Relaxed structures: Pm-3m NbIr3(100) on P-6m2 WC(10-10)

5 cells of NbIr3(100) on 9 of WC(10-10), with [02-1] along [0001]; the film is strained by +0.2% and −2.2% in the plane and +0.9% along its normal. The learned potential PET-MAD placed the film on the substrate, for up to three pairs of terminations. DFT then relaxed up to 6 Å on each side of the interface, with the rest of the substrate held and the rest of the film rigid, and the same atoms of each slab alone.

The interface (45 C, 45 Ir, 15 Nb and 45 W atoms), relaxed in r2SCAN+rVV10:
150
Lattice="8.4986 0 0 0 8.7147 0 0 0 35.84" pbc="T T F"
W 2.83 0 6.767
W 5.663 0 6.767
W 8.496 0 6.767
W 2.83 2.904 6.767
W 5.663 2.904 6.767
W 8.496 2.904 6.767
W 2.83 5.809 6.767
W 5.663 5.809 6.767
W 8.496 5.809 6.767
C 1.413 1.452 7.493
C 4.246 1.452 7.493
C 7.079 1.452 7.493
C 1.413 4.357 7.493
C 4.246 4.357 7.493
C 7.079 4.357 7.493
C 1.413 7.262 7.493
C 4.246 7.262 7.493
C 7.079 7.262 7.493
W 2.831 1.452 9.198
W 5.664 1.452 9.198
W 8.497 1.452 9.198
W 2.831 4.357 9.198
W 5.664 4.357 9.198
W 8.497 4.357 9.198
W 2.831 7.262 9.198
W 5.664 7.262 9.198
W 8.497 7.262 9.198
C 1.411 0 10.054
C 4.244 0 10.054
C 7.077 0 10.054
C 1.411 2.905 10.054
C 4.244 2.905 10.054
C 7.077 2.905 10.054
C 1.411 5.81 10.054
C 4.244 5.81 10.054
C 7.077 5.81 10.054
W 0 0 11.728
W 2.833 0 11.728
W 5.666 0 11.728
W 0 2.905 11.728
W 2.833 2.905 11.728
W 5.666 2.905 11.728
W 0 5.81 11.728
W 2.833 5.81 11.728
W 5.666 5.81 11.728
C 1.416 1.452 12.566
C 4.249 1.452 12.566
C 7.082 1.452 12.566
C 1.416 4.357 12.566
C 4.249 4.357 12.566
C 7.082 4.357 12.566
C 1.416 7.262 12.566
C 4.249 7.262 12.566
C 7.082 7.262 12.566
W 0.003 1.46 14.235
W 2.835 1.451 14.233
W 5.666 1.465 14.236
W 0.001 7.258 14.236
W 2.836 7.251 14.241
W 5.667 7.264 14.238
W 0.001 4.359 14.252
W 2.835 4.353 14.255
W 5.665 4.366 14.254
C 4.253 0.001 15.048
C 1.412 8.708 15.047
C 7.093 0.012 15.05
C 1.42 2.903 15.09
C 4.252 2.912 15.101
C 7.093 2.924 15.079
C 1.411 5.796 15.084
C 4.247 5.804 15.121
C 7.082 5.814 15.094
W 0.004 0.009 16.729
W 5.664 0.01 16.707
W 5.67 2.912 16.75
W 2.846 8.713 16.701
W 2.83 2.869 16.777
W 8.485 2.879 16.783
W 0.017 5.842 16.78
W 2.823 5.81 16.771
W 5.678 5.842 16.795
C 1.452 1.412 17.39
C 7.065 7.308 17.388
C 7.075 1.47 17.489
C 1.424 7.267 17.452
C 4.289 1.401 17.565
C 1.456 4.27 17.622
C 7.07 4.433 17.642
C 4.228 7.329 17.58
C 4.255 4.35 17.858
Ir 4.304 0.015 19.274
Nb 0.05 4.367 19.335
Nb 1.716 1.004 19.403
Ir 7.685 1.703 19.398
Nb 5.082 2.588 19.402
Ir 2.64 3.64 19.379
Ir 5.988 5.117 19.407
Nb 3.573 6.148 19.435
Ir 0.957 7.017 19.379
Nb 6.9 7.739 19.397
Ir 0.067 0.004 21.335
Ir 5.999 0.86 21.319
Ir 3.46 1.768 21.321
Ir 0.933 2.67 21.314
Ir 6.864 3.442 21.333
Ir 1.769 5.288 21.329
Ir 7.699 6.068 21.32
Ir 5.166 6.978 21.327
Ir 2.63 7.875 21.312
Ir 4.32 4.365 21.357
Ir 4.315 0.014 23.289
Nb 1.768 0.886 23.328
Ir 7.721 1.744 23.291
Nb 5.174 2.617 23.331
Ir 2.614 3.502 23.296
Nb 0.068 4.368 23.342
Ir 6.019 5.236 23.299
Nb 3.456 6.118 23.332
Ir 0.911 6.99 23.29
Nb 6.866 7.851 23.333
Ir 0.066 0.011 25.245
Ir 6.016 0.882 25.249
Ir 3.466 1.754 25.245
Ir 0.917 2.625 25.249
Ir 6.865 3.497 25.245
Ir 4.316 4.368 25.249
Ir 1.766 5.24 25.245
Ir 7.716 6.111 25.249
Ir 5.165 6.983 25.245
Ir 2.616 7.854 25.249
Ir 4.316 0.009 27.233
Ir 7.715 1.752 27.233
Ir 2.616 3.495 27.233
Ir 6.016 5.238 27.233
Ir 0.916 6.981 27.233
Nb 1.767 0.884 27.285
Nb 5.166 2.627 27.285
Nb 0.067 4.37 27.285
Nb 3.467 6.113 27.285
Nb 6.866 7.856 27.285
Ir 0.07 0.01 29.075
Ir 6.019 0.88 29.081
Ir 3.469 1.753 29.075
Ir 0.919 2.623 29.081
Ir 6.869 3.496 29.075
Ir 4.319 4.366 29.081
Ir 1.769 5.239 29.075
Ir 7.718 6.109 29.081
Ir 5.169 6.982 29.075
Ir 2.619 7.852 29.081

The strained slab of Pm-3m NbIr3(100) alone (45 Ir and 15 Nb atoms), relaxed in r2SCAN+rVV10:
60
Lattice="8.4986 0 0 0 8.7147 0 0 0 23.04" pbc="T T F"
Nb 1.806 0.924 6.644
Nb 5.206 2.667 6.644
Nb 0.106 4.41 6.644
Nb 3.506 6.153 6.644
Nb 6.905 7.896 6.644
Ir 4.355 0.05 6.73
Ir 7.755 1.793 6.73
Ir 2.656 3.536 6.73
Ir 6.055 5.279 6.73
Ir 0.956 7.022 6.73
Ir 0.106 0.051 8.605
Ir 6.055 0.922 8.605
Ir 3.506 1.794 8.605
Ir 0.956 2.665 8.605
Ir 6.905 3.537 8.605
Ir 4.355 4.408 8.605
Ir 1.806 5.28 8.605
Ir 7.755 6.151 8.605
Ir 5.205 7.023 8.605
Ir 2.656 7.894 8.605
Ir 4.355 0.051 10.572
Nb 1.806 0.923 10.595
Ir 7.755 1.794 10.572
Nb 5.205 2.666 10.595
Ir 2.656 3.537 10.572
Nb 0.106 4.409 10.595
Ir 6.055 5.28 10.572
Nb 3.506 6.151 10.595
Ir 0.956 7.023 10.572
Nb 6.905 7.894 10.595
Ir 0.106 0.051 12.516
Ir 6.055 0.922 12.521
Ir 3.505 1.794 12.516
Ir 0.956 2.665 12.521
Ir 6.905 3.537 12.516
Ir 4.356 4.408 12.521
Ir 1.806 5.28 12.516
Ir 7.755 6.151 12.521
Ir 5.205 7.023 12.516
Ir 2.656 7.894 12.521
Ir 4.355 0.049 14.504
Ir 7.755 1.792 14.504
Ir 2.655 3.535 14.504
Ir 6.055 5.278 14.504
Ir 0.956 7.021 14.504
Nb 1.806 0.924 14.557
Nb 5.206 2.667 14.557
Nb 0.107 4.41 14.557
Nb 3.506 6.153 14.557
Nb 6.905 7.896 14.557
Ir 0.109 0.05 16.346
Ir 3.509 1.793 16.346
Ir 6.908 3.536 16.346
Ir 1.809 5.279 16.346
Ir 5.208 7.022 16.346
Ir 6.058 0.921 16.353
Ir 0.959 2.663 16.353
Ir 4.359 4.407 16.353
Ir 7.758 6.149 16.353
Ir 2.659 7.892 16.353

The interface (45 C, 45 Ir, 15 Nb and 45 W atoms), relaxed in r2SCAN+rVV10:
150
Lattice="8.4986 0 0 0 8.7147 0 0 0 35.84" pbc="T T F"
W 2.83 0 6.753
W 5.663 0 6.753
W 8.496 0 6.753
W 2.83 2.904 6.753
W 5.663 2.904 6.753
W 8.496 2.904 6.753
W 2.83 5.809 6.753
W 5.663 5.809 6.753
W 8.496 5.809 6.753
C 1.413 1.452 7.48
C 4.246 1.452 7.48
C 7.079 1.452 7.48
C 1.413 4.357 7.48
C 4.246 4.357 7.48
C 7.079 4.357 7.48
C 1.413 7.262 7.48
C 4.246 7.262 7.48
C 7.079 7.262 7.48
W 2.831 1.452 9.184
W 5.664 1.452 9.184
W 8.497 1.452 9.184
W 2.831 4.357 9.184
W 5.664 4.357 9.184
W 8.497 4.357 9.184
W 2.831 7.262 9.184
W 5.664 7.262 9.184
W 8.497 7.262 9.184
C 1.411 0 10.04
C 4.244 0 10.04
C 7.077 0 10.04
C 1.411 2.905 10.04
C 4.244 2.905 10.04
C 7.077 2.905 10.04
C 1.411 5.81 10.04
C 4.244 5.81 10.04
C 7.077 5.81 10.04
W 0 0 11.714
W 2.833 0 11.714
W 5.666 0 11.714
W 0 2.905 11.714
W 2.833 2.905 11.714
W 5.666 2.905 11.714
W 0 5.81 11.714
W 2.833 5.81 11.714
W 5.666 5.81 11.714
C 1.416 1.452 12.553
C 4.249 1.452 12.553
C 7.082 1.452 12.553
C 1.416 4.357 12.553
C 4.249 4.357 12.553
C 7.082 4.357 12.553
C 1.416 7.262 12.553
C 4.249 7.262 12.553
C 7.082 7.262 12.553
W 8.495 1.45 14.231
W 2.832 1.458 14.229
W 5.663 1.454 14.221
W 0.001 4.352 14.23
W 2.836 4.36 14.231
W 5.668 4.355 14.221
W 0 7.258 14.235
W 2.832 7.267 14.235
W 5.666 7.262 14.231
C 1.409 0.001 15.075
C 4.248 0.007 15.079
C 1.416 2.905 15.068
C 4.258 2.911 15.051
C 7.074 2.899 15.051
C 1.424 5.809 15.076
C 4.257 5.821 15.07
C 7.084 5.803 15.08
C 7.074 8.703 15.07
W 5.668 0.014 16.741
W 8.491 0.002 16.745
W 2.84 2.904 16.727
W 5.666 2.905 16.741
W 8.491 2.905 16.727
W 2.841 5.808 16.745
W 5.663 5.796 16.741
W 2.833 0.021 16.755
W 0 5.789 16.756
C 7.07 1.435 17.426
C 4.224 1.473 17.429
C 7.107 4.336 17.429
C 4.261 4.374 17.426
C 1.418 7.263 17.488
C 1.374 1.472 17.578
C 1.458 4.338 17.578
C 7.08 7.225 17.601
C 4.251 7.299 17.6
Ir 1.414 2.903 19.235
Ir 5.664 7.262 19.191
Ir 3.139 8.048 19.349
Ir 0.621 0.317 19.37
Ir 6.579 1.236 19.366
Ir 4.012 1.951 19.376
Ir 7.314 3.856 19.375
Ir 4.747 4.572 19.367
Ir 2.206 5.489 19.369
Ir 8.186 6.472 19.352
Nb 4.802 0.247 21.212
Nb 8.249 2.032 21.204
Nb 3.077 3.776 21.203
Nb 6.523 5.56 21.212
Nb 1.413 7.261 21.216
Ir 2.298 1.166 21.277
Ir 5.663 2.904 21.281
Ir 0.529 4.641 21.278
Ir 3.964 6.333 21.273
Ir 7.361 8.189 21.273
Ir 0.566 0.294 23.247
Ir 2.26 5.512 23.247
Ir 8.207 6.394 23.245
Ir 3.118 8.128 23.245
Ir 6.515 1.167 23.252
Ir 3.969 2.029 23.251
Ir 1.413 2.903 23.258
Ir 7.356 3.777 23.251
Ir 4.81 4.64 23.252
Ir 5.662 7.261 23.255
Nb 4.814 0.291 25.154
Ir 2.262 1.159 25.198
Nb 8.214 2.034 25.154
Ir 5.661 2.902 25.198
Nb 3.115 3.777 25.154
Ir 0.562 4.645 25.198
Nb 6.514 5.52 25.154
Ir 3.961 6.388 25.198
Nb 1.415 7.263 25.154
Ir 7.361 8.131 25.198
Ir 0.564 0.286 27.171
Ir 6.513 1.16 27.166
Ir 3.964 2.029 27.171
Ir 1.413 2.903 27.166
Ir 7.363 3.772 27.171
Ir 4.813 4.646 27.166
Ir 2.264 5.515 27.171
Ir 8.212 6.389 27.166
Ir 5.663 7.258 27.171
Ir 3.113 8.132 27.166
Nb 4.817 0.29 29.09
Ir 2.265 1.159 29.057
Nb 8.216 2.033 29.09
Ir 5.665 2.902 29.057
Nb 3.117 3.776 29.09
Ir 0.565 4.645 29.057
Nb 6.517 5.519 29.09
Ir 3.965 6.388 29.057
Nb 1.417 7.262 29.09
Ir 7.364 8.131 29.057

The strained slab of Pm-3m NbIr3(100) alone (45 Ir and 15 Nb atoms), relaxed in r2SCAN+rVV10:
60
Lattice="8.4986 0 0 0 8.7147 0 0 0 23.04" pbc="T T F"
Ir 0.557 0.289 6.68
Ir 6.506 1.161 6.684
Ir 3.957 2.032 6.68
Ir 1.407 2.904 6.684
Ir 7.356 3.775 6.68
Ir 4.807 4.647 6.684
Ir 2.257 5.518 6.68
Ir 8.206 6.39 6.684
Ir 5.656 7.261 6.68
Ir 3.107 8.133 6.684
Nb 4.807 0.29 8.441
Nb 8.206 2.033 8.441
Nb 3.107 3.776 8.441
Nb 6.506 5.519 8.441
Nb 1.407 7.261 8.441
Ir 2.257 1.161 8.562
Ir 5.657 2.904 8.562
Ir 0.557 4.647 8.562
Ir 3.957 6.39 8.562
Ir 7.356 8.133 8.562
Ir 0.557 0.289 10.51
Ir 6.506 1.161 10.509
Ir 3.957 2.032 10.51
Ir 1.407 2.904 10.509
Ir 7.356 3.775 10.51
Ir 4.807 4.647 10.509
Ir 2.257 5.518 10.51
Ir 8.206 6.39 10.509
Ir 5.656 7.261 10.51
Ir 3.107 8.133 10.509
Nb 4.808 0.291 12.42
Nb 8.208 2.034 12.42
Nb 3.108 3.777 12.42
Nb 6.508 5.52 12.42
Nb 1.409 7.263 12.42
Ir 2.255 1.16 12.464
Ir 5.655 2.902 12.464
Ir 0.556 4.646 12.464
Ir 3.955 6.388 12.464
Ir 7.355 8.131 12.464
Ir 0.558 0.286 14.437
Ir 6.506 1.16 14.433
Ir 3.957 2.03 14.437
Ir 1.407 2.903 14.433
Ir 7.357 3.772 14.437
Ir 4.807 4.646 14.433
Ir 2.258 5.515 14.437
Ir 8.206 6.389 14.433
Ir 5.657 7.258 14.437
Ir 3.107 8.132 14.433
Ir 2.259 1.16 16.323
Ir 5.658 2.903 16.323
Ir 0.559 4.646 16.323
Ir 3.959 6.388 16.323
Ir 7.358 8.131 16.323
Nb 4.811 0.29 16.356
Nb 8.21 2.033 16.356
Nb 3.111 3.776 16.356
Nb 6.511 5.519 16.356
Nb 1.411 7.262 16.356
